Relaxed structures: P-3m1 La2O2Se(01-11) on C2/c BiVO4(11-1)

3 cells of La2O2Se(01-11) on 3 of BiVO4(11-1), with [1-101] along [3-12]; the film is strained by +3.5% and −3.8% in the plane and +0.1% along its normal. The learned potential PET-MAD placed the film on the substrate, for up to three pairs of terminations. DFT then relaxed up to 6 Å on each side of the interface, with the rest of the substrate held and the rest of the film rigid, and the same atoms of each slab alone.

The interface (24 Bi, 36 La, 132 O, 18 Se and 24 V atoms), relaxed in r2SCAN+rVV10:
234
Lattice="7.6757 6.3216 0 -7.6774 6.3216 0 0 0 50.4" pbc="T T F"
O -4.268 4.453 6.982
O 0.85 4.453 6.982
O -1.71 10.774 6.982
Bi -2.593 6.333 7.203
Bi 2.524 6.333 7.203
Bi 7.642 6.333 7.203
O -0.629 2.168 7.386
O -3.189 8.49 7.386
O 1.929 8.49 7.386
O -5.845 7.436 7.84
O -0.727 7.436 7.84
O 4.391 7.436 7.84
V -0.108 3.641 8.052
V -2.668 9.962 8.052
V 2.45 9.962 8.052
O -1.535 4.681 8.338
O 3.582 4.681 8.338
O 1.023 11.002 8.338
O -3.68 6.241 9.053
O 1.437 6.241 9.053
O 6.555 6.241 9.053
V -5.091 7.29 9.34
V 0.026 7.29 9.34
V 5.144 7.29 9.34
O 0.704 3.413 9.596
O -1.855 9.735 9.596
O 3.262 9.734 9.596
O -1.863 2.368 10.11
O -4.422 8.69 10.11
O 0.695 8.689 10.11
Bi -2.598 4.568 10.442
Bi 2.519 4.568 10.442
O -6.276 6.695 10.372
O -1.158 6.695 10.372
O 3.959 6.695 10.372
Bi -0.04 10.89 10.442
Bi -0.018 2.014 11.674
Bi -2.578 8.335 11.674
Bi 2.539 8.335 11.674
O -3.87 6.221 11.812
O 1.248 6.221 11.812
O 6.366 6.221 11.812
O -0.72 4.277 12.026
O 4.397 4.277 12.026
O 1.838 10.598 12.026
O -3.279 3.327 12.446
O 1.839 3.327 12.446
O -0.721 9.649 12.446
V -5.115 5.631 12.824
V 0.003 5.631 12.824
V 5.121 5.631 12.824
O -6.386 6.762 13.103
O -1.268 6.762 13.103
O 3.85 6.762 13.103
O -1.285 1.874 13.705
O -3.845 8.196 13.705
O 1.273 8.196 13.705
V -2.556 3.005 13.984
V 2.562 3.005 13.984
V 0.002 9.327 13.984
O -4.392 5.309 14.362
O 0.726 5.309 14.362
O 5.844 5.309 14.362
O -1.833 4.359 14.782
O 3.285 4.359 14.782
O 0.725 10.681 14.782
O 1.291 2.45 15.009
O -1.269 8.772 15.009
O 3.849 8.772 15.009
Bi 0.003 0.347 15.159
Bi -2.557 6.668 15.159
Bi 2.561 6.668 15.159
Bi 0.002 4.034 16.323
Bi -2.558 10.355 16.323
Bi 2.56 10.355 16.323
O -1.286 1.93 16.474
O -3.845 8.252 16.474
O 1.272 8.252 16.474
O -5.84 6.343 16.7
O -0.722 6.343 16.7
O 4.396 6.343 16.7
O -3.281 5.393 17.12
O 1.837 5.393 17.12
O -0.723 11.714 17.12
V -5.116 7.697 17.498
V 0.001 7.697 17.498
V 5.119 7.697 17.498
O 1.29 2.506 17.777
O -1.27 8.828 17.777
O 3.848 8.828 17.777
O -1.287 3.94 18.379
O 3.831 3.94 18.379
O 1.271 10.261 18.379
V -2.558 5.071 18.658
V 2.56 5.071 18.658
V 0 11.393 18.658
O -4.393 7.375 19.037
O 0.724 7.375 19.037
O 5.842 7.375 19.037
O -1.861 6.427 19.433
O -7.021 6.426 19.495
O 3.249 6.406 19.487
O 1.285 4.457 19.615
Bi 0.039 2.472 19.735
O -3.791 4.506 19.699
Bi -2.513 8.791 19.749
O -1.255 10.773 19.661
Bi 2.626 8.739 19.841
Bi -0.011 6.249 21.005
O 3.971 3.927 21.131
Bi 5.217 6.101 21.097
Bi -5.152 6.139 21.165
O 1.226 10.363 21.18
O 1.766 2.1 21.334
O -1.283 3.952 21.336
O 4.457 8.302 21.308
O -0.791 8.388 21.367
O 1.785 7.424 21.777
V 2.58 3.473 22.034
V -2.583 3.33 22.227
O 1.498 4.762 22.174
V -0.019 9.743 22.18
O -3.432 7.195 22.316
O -0.91 0.944 22.448
O -3.957 4.422 22.39
O -1.335 10.825 22.508
O 3.987 5.961 23.097
O -0.962 6.206 23.209
O -6.255 6.044 23.313
V 2.586 7.05 23.29
O 3.068 3.197 23.636
V -2.511 6.878 23.726
O 0.671 9.435 23.675
O -1.978 3.245 23.814
O 3.289 8.472 23.844
V -0.034 0.545 23.856
Bi -0.012 4.338 24.092
Bi -5.01 4.194 24.329
Bi 4.86 4.276 24.333
O 1.545 6.469 24.453
O 0.39 1.969 24.699
O -3.115 5.652 24.734
O -2.295 8.278 24.695
O 6.769 5.936 25.049
O -0.268 4.769 26.148
O -0.18 8.96 26.729
Se 3.187 4.747 26.762
La 0.8 6.941 26.892
Se -4.682 6.832 27.038
Se 3.095 9.025 26.982
La 0.825 2.598 27.123
La -2.409 4.821 27.249
La 0.641 11.099 27.153
La 5.445 6.905 27.389
La -2.333 8.829 27.375
O -0.059 0.589 27.835
O -1.385 2.875 28.038
O -1.333 6.748 28.048
O -1.509 10.976 28.121
O 1.276 6.835 29.307
O 1.284 2.764 29.435
O 1.206 10.996 29.449
La 2.288 4.787 30.143
La -5.494 6.85 30.084
La 2.241 8.962 30.128
Se -3.175 4.769 30.258
Se 4.534 6.896 30.251
Se -3.162 8.926 30.287
La -0.875 2.674 30.402
La -0.859 6.832 30.416
La -0.917 11.074 30.441
O 0.131 0.554 31.198
O 0.169 4.781 31.183
O 0.146 8.92 31.184
O 2.716 4.763 32.528
O -4.961 6.871 32.528
O 2.715 8.978 32.528
La -3.924 4.766 33.291
La 3.752 6.873 33.291
La -3.925 8.98 33.291
Se -1.651 2.65 33.43
Se -1.652 6.864 33.43
Se -1.653 11.078 33.43
La 0.623 0.53 33.572
La 0.623 4.745 33.572
La 0.622 8.959 33.572
O 1.658 2.641 34.338
O 1.658 6.855 34.338
O 1.657 11.07 34.338
O -3.459 4.763 35.694
O 4.218 6.871 35.694
O -3.459 8.978 35.694
La -2.422 2.658 36.457
La 5.255 4.766 36.457
La -2.422 6.873 36.457
Se -0.149 0.542 36.595
Se -0.149 4.757 36.595
Se -0.15 8.971 36.595
La 2.125 2.637 36.737
La -5.551 4.745 36.737
La 2.125 6.852 36.737
O 3.16 4.748 37.503
O -4.516 6.855 37.503
O 3.16 8.962 37.503
O -1.956 2.656 38.859
O 5.72 4.763 38.859
O -1.957 6.871 38.859
La -0.931 4.759 39.566
La 6.746 6.866 39.566
La -0.931 8.973 39.566
Se 1.361 2.65 39.714
Se 1.361 6.865 39.714
Se 1.36 11.079 39.714
La 3.621 4.757 39.922
La -4.056 6.865 39.922
La 3.62 8.972 39.922
O -3.033 4.758 40.669
O 4.644 6.865 40.669
O -3.033 8.972 40.669
O -0.413 0.542 41.864
O -0.413 4.757 41.864
O -0.414 8.971 41.864
La 0.575 2.648 42.613
La 0.574 6.863 42.613
La 0.574 11.077 42.613
La -2.495 4.756 43.009
La 5.181 6.863 43.009
La -2.496 8.97 43.009
Se 2.801 4.758 43.098
Se -4.876 6.865 43.098
Se 2.801 8.972 43.098
O -1.48 2.648 43.504
O -1.481 6.862 43.504
O -1.481 11.077 43.504

The strained slab of P-3m1 La2O2Se(01-11) alone (36 La, 36 O and 18 Se atoms), relaxed in r2SCAN+rVV10:
90
Lattice="7.6757 6.3216 0 -7.6774 6.3216 0 0 0 30.24" pbc="T T F"
O -0.374 0.547 6.598
O -0.374 4.761 6.598
O -0.375 8.976 6.598
Se 3.004 4.761 7.031
Se -4.673 6.868 7.031
Se 3.003 8.975 7.031
La 0.647 2.654 7.094
La 0.647 6.869 7.094
La 0.646 11.083 7.094
La -2.434 4.761 7.483
La 5.242 6.869 7.483
La -2.435 8.976 7.483
O -1.44 2.654 8.236
O -1.44 6.868 8.236
O -1.441 11.083 8.236
O 1.195 2.654 9.441
O 1.194 6.868 9.441
O 1.194 11.082 9.441
La 2.217 4.762 10.184
La -5.46 6.87 10.184
La 2.217 8.977 10.184
Se -3.192 4.762 10.406
Se 4.484 6.869 10.406
Se -3.193 8.976 10.406
La -0.91 2.653 10.543
La -0.91 6.867 10.543
La -0.911 11.082 10.543
O 0.13 0.544 11.269
O 0.129 4.759 11.269
O 0.129 8.973 11.269
O 2.675 4.768 12.631
O -5.002 6.875 12.631
O 2.674 8.983 12.631
La -3.965 4.77 13.394
La 3.711 6.878 13.394
La -3.965 8.985 13.394
Se -1.692 2.654 13.533
Se -1.693 6.869 13.533
Se -1.693 11.083 13.533
La 0.583 0.535 13.675
La 0.582 4.749 13.675
La 0.582 8.964 13.675
O 1.618 2.646 14.441
O 1.617 6.86 14.441
O 1.617 11.075 14.441
O -3.499 4.768 15.797
O 4.177 6.875 15.797
O -3.5 8.983 15.797
La -2.462 2.663 16.56
La 5.214 4.77 16.56
La -2.463 6.878 16.56
Se -0.189 0.547 16.698
Se -0.19 4.761 16.698
Se -0.191 8.976 16.698
La 2.085 2.642 16.84
La -5.592 4.749 16.84
La 2.084 6.856 16.84
O 3.12 4.753 17.606
O -4.557 6.86 17.606
O 3.119 8.967 17.606
O -1.997 2.661 18.962
O 5.68 4.768 18.962
O -1.997 6.875 18.962
La -0.971 4.764 19.669
La 6.705 6.871 19.669
La -0.972 8.978 19.669
Se 1.321 2.655 19.817
Se 1.32 6.87 19.817
Se 1.319 11.084 19.817
La 3.58 4.762 20.025
La -4.097 6.869 20.025
La 3.579 8.977 20.025
O -3.073 4.763 20.772
O 4.603 6.87 20.772
O -3.074 8.977 20.772
O -0.453 0.547 21.967
O -0.454 4.762 21.967
O -0.454 8.976 21.967
La 0.534 2.653 22.716
La 0.534 6.868 22.716
La 0.533 11.082 22.716
La -2.536 4.761 23.112
La 5.14 6.868 23.112
La -2.536 8.975 23.112
Se 2.76 4.762 23.201
Se -4.916 6.869 23.201
Se 2.76 8.977 23.201
O -1.521 2.653 23.607
O -1.521 6.867 23.607
O -1.522 11.082 23.607
